Relaxed crystal structures

Sc3AlN4 (P-43m), relaxed in r2SCAN:
{"group": "P-43m", "cell": {"a": 4.748}, "sites": [["Sc", "3c", 0, 0.5, 0.5], ["Al", "1a", 0, 0, 0], ["N", "4e", 0.2363, 0.2363, 0.2363]]}

Sc3AlN4 (P63mc), relaxed in r2SCAN:
{"group": "P6_3mc", "cell": {"a": 3.185, "c": 20.816}, "sites": [["N", "2b", "1/3", "2/3", 0], ["Sc", "2b", "2/3", "1/3", 0.0472], ["N", "2a", 0, 0, 0.1215], ["Sc", "2b", "1/3", "2/3", 0.1735], ["N", "2b", "2/3", "1/3", 0.247], ["Sc", "2a", 0, 0, 0.299], ["N", "2b", "1/3", "2/3", 0.3744], ["Al", "2b", "2/3", "1/3", 0.415]]}

Sc3AlN4 (P3m1), relaxed in r2SCAN:
{"group": "P3m1", "cell": {"a": 3.176, "c": 20.778}, "sites": [["N", "1a", 0, 0, 0], ["Sc", "1c", "2/3", "1/3", 0.0484], ["N", "1b", "1/3", "2/3", 0.1214], ["Sc", "1a", 0, 0, 0.1753], ["N", "1c", "2/3", "1/3", 0.2465], ["Sc", "1b", "1/3", "2/3", 0.3009], ["N", "1a", 0, 0, 0.3718], ["Sc", "1c", "2/3", "1/3", 0.4263], ["N", "1b", "1/3", "2/3", 0.4973], ["Sc", "1a", 0, 0, 0.5516], ["N", "1c", "2/3", "1/3", 0.6233], ["Sc", "1b", "1/3", "2/3", 0.6767], ["N", "1a", 0, 0, 0.7525], ["Al", "1c", "2/3", "1/3", 0.7924], ["N", "1c", "2/3", "1/3", 0.879], ["Al", "1a", 0, 0, 0.9143]]}

Sc3AlN4 (Pmn21), relaxed in r2SCAN:
{"group": "Pmn2_1", "cell": {"a": 3.146, "b": 12.666, "c": 4.604}, "sites": [["N", "2a", 0, 0.0588, 0], ["Al", "2a", 0, 0.9451, 0.7513], ["N", "2a", 0, 0.8052, 0.8778], ["Sc", "2a", 0, 0.8078, 0.3261], ["N", "2a", 0, 0.3096, 0.8536], ["Sc", "2a", 0, 0.3091, 0.3431], ["N", "2a", 0, 0.5604, 0.8522], ["Sc", "2a", 0, 0.5603, 0.3468]]}

Sc3AlN4 (Pmn21), relaxed in r2SCAN:
{"group": "Pmn2_1", "cell": {"a": 3.154, "b": 63.26, "c": 4.493}, "sites": [["N", "2a", 0, 0.0121, -0.0001], ["Al", "2a", 0, 0.9879, 0.7465], ["N", "2a", 0, 0.9638, 0], ["Al", "2a", 0, 0.0363, 0.7466], ["N", "2a", 0, 0.0604, 0], ["Al", "2a", 0, 0.9397, 0.7457], ["N", "2a", 0, 0.9156, 0.0027], ["Al", "2a", 0, 0.0848, 0.7477], ["N", "2a", 0, 0.1088, -0.0088], ["Al", "2a", 0, 0.8921, 0.7509], ["N", "2a", 0, 0.8639, 0.8724], ["Sc", "2a", 0, 0.8643, 0.3302], ["N", "2a", 0, 0.1596, 0.8522], ["Sc", "2a", 0, 0.1594, 0.3454], ["N", "2a", 0, 0.8146, 0.8514], ["Sc", "2a", 0, 0.8146, 0.3487], ["N", "2a", 0, 0.2102, 0.8507], ["Sc", "2a", 0, 0.2102, 0.35], ["N", "2a", 0, 0.7644, 0.8505], ["Sc", "2a", 0, 0.7644, 0.3503], ["N", "2a", 0, 0.2607, 0.8505], ["Sc", "2a", 0, 0.2607, 0.3504], ["N", "2a", 0, 0.714, 0.8505], ["Sc", "2a", 0, 0.7141, 0.3504], ["N", "2a", 0, 0.3111, 0.8504], ["Sc", "2a", 0, 0.3111, 0.3504], ["N", "2a", 0, 0.6637, 0.8504], ["Sc", "2a", 0, 0.6637, 0.3504], ["N", "2a", 0, 0.3615, 0.8504], ["Sc", "2a", 0, 0.3615, 0.3504], ["N", "2a", 0, 0.6133, 0.8504], ["Sc", "2a", 0, 0.6133, 0.3504], ["N", "2a", 0, 0.4118, 0.8504], ["Sc", "2a", 0, 0.4118, 0.3504], ["N", "2a", 0, 0.563, 0.8504], ["Sc", "2a", 0, 0.563, 0.3504], ["N", "2a", 0, 0.4622, 0.8504], ["Sc", "2a", 0, 0.4622, 0.3504], ["N", "2a", 0, 0.5126, 0.8504], ["Sc", "2a", 0, 0.5126, 0.3504]]}

Sc3AlN4 (P3m1), relaxed in r2SCAN:
{"group": "P3m1", "cell": {"a": 3.163, "c": 103.131}, "sites": [["N", "1a", 0, 0, 0.0012], ["Sc", "1c", "2/3", "1/3", 0.0115], ["N", "1b", "1/3", "2/3", 0.0255], ["Sc", "1a", 0, 0, 0.0373], ["N", "1c", "2/3", "1/3", 0.0505], ["Sc", "1b", "1/3", "2/3", 0.0627], ["N", "1a", 0, 0, 0.0756], ["Sc", "1c", "2/3", "1/3", 0.088], ["N", "1b", "1/3", "2/3", 0.1008], ["Sc", "1a", 0, 0, 0.1132], ["N", "1c", "2/3", "1/3", 0.126], ["Sc", "1b", "1/3", "2/3", 0.1385], ["N", "1a", 0, 0, 0.1513], ["Sc", "1c", "2/3", "1/3", 0.1637], ["N", "1b", "1/3", "2/3", 0.1765], ["Sc", "1a", 0, 0, 0.189], ["N", "1c", "2/3", "1/3", 0.2017], ["Sc", "1b", "1/3", "2/3", 0.2142], ["N", "1a", 0, 0, 0.227], ["Sc", "1c", "2/3", "1/3", 0.2395], ["N", "1b", "1/3", "2/3", 0.2522], ["Sc", "1a", 0, 0, 0.2647], ["N", "1c", "2/3", "1/3", 0.2774], ["Sc", "1b", "1/3", "2/3", 0.2899], ["N", "1a", 0, 0, 0.3027], ["Sc", "1c", "2/3", "1/3", 0.3152], ["N", "1b", "1/3", "2/3", 0.3279], ["Sc", "1a", 0, 0, 0.3404], ["N", "1c", "2/3", "1/3", 0.3532], ["Sc", "1b", "1/3", "2/3", 0.3657], ["N", "1a", 0, 0, 0.3784], ["Sc", "1c", "2/3", "1/3", 0.3909], ["N", "1b", "1/3", "2/3", 0.4036], ["Sc", "1a", 0, 0, 0.4161], ["N", "1c", "2/3", "1/3", 0.4289], ["Sc", "1b", "1/3", "2/3", 0.4414], ["N", "1a", 0, 0, 0.4541], ["Sc", "1c", "2/3", "1/3", 0.4666], ["N", "1b", "1/3", "2/3", 0.4793], ["Sc", "1a", 0, 0, 0.4918], ["N", "1c", "2/3", "1/3", 0.5046], ["Sc", "1b", "1/3", "2/3", 0.5171], ["N", "1a", 0, 0, 0.5298], ["Sc", "1c", "2/3", "1/3", 0.5423], ["N", "1b", "1/3", "2/3", 0.5551], ["Sc", "1a", 0, 0, 0.5675], ["N", "1c", "2/3", "1/3", 0.5803], ["Sc", "1b", "1/3", "2/3", 0.5928], ["N", "1a", 0, 0, 0.6056], ["Sc", "1c", "2/3", "1/3", 0.618], ["N", "1b", "1/3", "2/3", 0.6308], ["Sc", "1a", 0, 0, 0.6432], ["N", "1c", "2/3", "1/3", 0.6561], ["Sc", "1b", "1/3", "2/3", 0.6684], ["N", "1a", 0, 0, 0.6814], ["Sc", "1c", "2/3", "1/3", 0.6936], ["N", "1b", "1/3", "2/3", 0.7067], ["Sc", "1a", 0, 0, 0.7186], ["N", "1c", "2/3", "1/3", 0.7323], ["Sc", "1b", "1/3", "2/3", 0.7432], ["N", "1a", 0, 0, 0.7597], ["Al", "1c", "2/3", "1/3", 0.7663], ["N", "1c", "2/3", "1/3", 0.7844], ["Al", "1a", 0, 0, 0.7903], ["N", "1a", 0, 0, 0.8084], ["Al", "1c", "2/3", "1/3", 0.8144], ["N", "1c", "2/3", "1/3", 0.8326], ["Al", "1a", 0, 0, 0.8385], ["N", "1a", 0, 0, 0.8567], ["Al", "1c", "2/3", "1/3", 0.8626], ["N", "1c", "2/3", "1/3", 0.8808], ["Al", "1a", 0, 0, 0.8867], ["N", "1a", 0, 0, 0.9049], ["Al", "1c", "2/3", "1/3", 0.9108], ["N", "1c", "2/3", "1/3", 0.929], ["Al", "1a", 0, 0, 0.9349], ["N", "1a", 0, 0, 0.9531], ["Al", "1c", "2/3", "1/3", 0.959], ["N", "1c", "2/3", "1/3", 0.9772], ["Al", "1a", 0, 0, 0.9832]]}

Sc3AlN4 (Pmn21), relaxed in r2SCAN:
{"group": "Pmn2_1", "cell": {"a": 3.152, "b": 61.617, "c": 4.545}, "sites": [["Al", "2a", 0, 0.0076, 0.0013], ["N", "2a", 0, 0.0076, 0.4135], ["Al", "2a", 0, 0.0372, 0.5019], ["N", "2a", 0, 0.0373, 0.9137], ["Al", "2a", 0, 0.9473, 0.5], ["N", "2a", 0, 0.9476, 0.913], ["Al", "2a", 0, 0.9182, 0.0022], ["N", "2a", 0, 0.9177, 0.4161], ["Al", "2a", 0, 0.1006, 0.9853], ["N", "2a", 0, 0.0997, 0.4226], ["Sc", "2a", 0, 0.8731, 0.9539], ["N", "2a", 0, 0.8736, 0.4548], ["Sc", "2a", 0, 0.1514, 0.9537], ["N", "2a", 0, 0.1516, 0.454], ["Sc", "2a", 0, 0.8221, 0.9537], ["N", "2a", 0, 0.8222, 0.4536], ["Sc", "2a", 0, 0.2033, 0.9536], ["N", "2a", 0, 0.2033, 0.4536], ["Sc", "2a", 0, 0.7707, 0.9536], ["N", "2a", 0, 0.7707, 0.4536], ["Sc", "2a", 0, 0.255, 0.9536], ["N", "2a", 0, 0.255, 0.4536], ["Sc", "2a", 0, 0.7192, 0.9536], ["N", "2a", 0, 0.7191, 0.4536], ["Sc", "2a", 0, 0.3066, 0.9536], ["N", "2a", 0, 0.3066, 0.4536], ["Sc", "2a", 0, 0.6676, 0.9536], ["N", "2a", 0, 0.6676, 0.4536], ["Sc", "2a", 0, 0.3582, 0.9536], ["N", "2a", 0, 0.3582, 0.4535], ["Sc", "2a", 0, 0.616, 0.9536], ["N", "2a", 0, 0.616, 0.4535], ["Sc", "2a", 0, 0.4097, 0.9536], ["N", "2a", 0, 0.4097, 0.4535], ["Sc", "2a", 0, 0.5645, 0.9535], ["N", "2a", 0, 0.5645, 0.4535], ["Sc", "2a", 0, 0.4613, 0.9535], ["N", "2a", 0, 0.4613, 0.4535], ["Sc", "2a", 0, 0.5129, 0.9535], ["N", "2a", 0, 0.5129, 0.4535]]}

Sc3AlN4 (Cmc21), relaxed in r2SCAN:
{"group": "Cmc2_1", "cell": {"a": 3.171, "b": 123.003, "c": 4.563}, "sites": [["Al", "4a", 0, 0.0075, -0.0006], ["N", "4a", 0, 0.0074, 0.4101], ["Al", "4a", 0, 0.5149, 0.4992], ["N", "4a", 0, 0.515, 0.9101], ["Al", "4a", 0, 0.53, 0], ["N", "4a", 0, 0.5297, 0.4102], ["Al", "4a", 0, 0.0373, 0.4973], ["N", "4a", 0, 0.0376, 0.9096], ["Al", "4a", 0, 0.0525, -0.0038], ["N", "4a", 0, 0.0519, 0.411], ["Sc", "4a", 0, 0.5626, 0.4597], ["N", "4a", 0, 0.5621, 0.9443], ["Sc", "4a", 0, 0.0762, 0.9522], ["N", "4a", 0, 0.0764, 0.4496], ["Sc", "4a", 0, 0.5887, 0.4507], ["N", "4a", 0, 0.5886, 0.9501], ["Sc", "4a", 0, 0.1019, 0.9503], ["N", "4a", 0, 0.1019, 0.4501], ["Sc", "4a", 0, 0.6146, 0.4502], ["N", "4a", 0, 0.6145, 0.9501], ["Sc", "4a", 0, 0.1276, 0.9501], ["N", "4a", 0, 0.1276, 0.45], ["Sc", "4a", 0, 0.6404, 0.4501], ["N", "4a", 0, 0.6404, 0.95], ["Sc", "4a", 0, 0.1533, 0.95], ["N", "4a", 0, 0.1534, 0.4499], ["Sc", "4a", 0, 0.6662, 0.45], ["N", "4a", 0, 0.6662, 0.9499], ["Sc", "4a", 0, 0.1791, 0.9499], ["N", "4a", 0, 0.1791, 0.4498], ["Sc", "4a", 0, 0.692, 0.4499], ["N", "4a", 0, 0.692, 0.9498], ["Sc", "4a", 0, 0.2049, 0.9499], ["N", "4a", 0, 0.2049, 0.4498], ["Sc", "4a", 0, 0.7178, 0.4498], ["N", "4a", 0, 0.7178, 0.9498], ["Sc", "4a", 0, 0.2307, 0.9498], ["N", "4a", 0, 0.2307, 0.4498], ["Sc", "4a", 0, 0.7436, 0.4498], ["N", "4a", 0, 0.7436, 0.9498]]}

Sc3AlN4 (I-43m), relaxed in r2SCAN:
{"group": "I-43m", "cell": {"a": 8.801}, "sites": [["Al", "8c", 0.1209, 0.1209, 0.1209], ["Sc", "24g", 0.3754, 0.3754, 0.1281], ["N", "8c", 0.8835, 0.8835, 0.8835], ["N", "24g", 0.1248, 0.1248, 0.3684]]}

Sc3AlN4 (Cmc21), relaxed in r2SCAN:
{"group": "Cmc2_1", "cell": {"a": 3.171, "b": 73.949, "c": 4.559}, "sites": [["Sc", "4a", 0, 0.0669, 0], ["Sc", "4a", 0, 0.1103, 0.0087], ["Sc", "4a", 0, 0.1534, 0.0091], ["Sc", "4a", 0, 0.1963, 0.0091], ["Sc", "4a", 0, 0.2392, 0.0091], ["Sc", "4a", 0, 0.2821, 0.0091], ["Sc", "4a", 0, 0.325, 0.0091], ["Sc", "4a", 0, 0.3678, 0.009], ["Sc", "4a", 0, 0.4105, 0.0072], ["Al", "4a", 0, 0.0126, 0.46], ["Al", "4a", 0, 0.4499, 0.9638], ["Al", "4a", 0, 0.4752, 0.4624], ["N", "4a", 0, 0.0121, 0.0493], ["N", "4a", 0, 0.066, 0.5151], ["N", "4a", 0, 0.1101, 0.5093], ["N", "4a", 0, 0.1533, 0.5091], ["N", "4a", 0, 0.1963, 0.5091], ["N", "4a", 0, 0.2392, 0.5091], ["N", "4a", 0, 0.2821, 0.5091], ["N", "4a", 0, 0.3249, 0.5091], ["N", "4a", 0, 0.3677, 0.5091], ["N", "4a", 0, 0.4102, 0.51], ["N", "4a", 0, 0.451, 0.5484], ["N", "4a", 0, 0.4746, 0.0498]]}
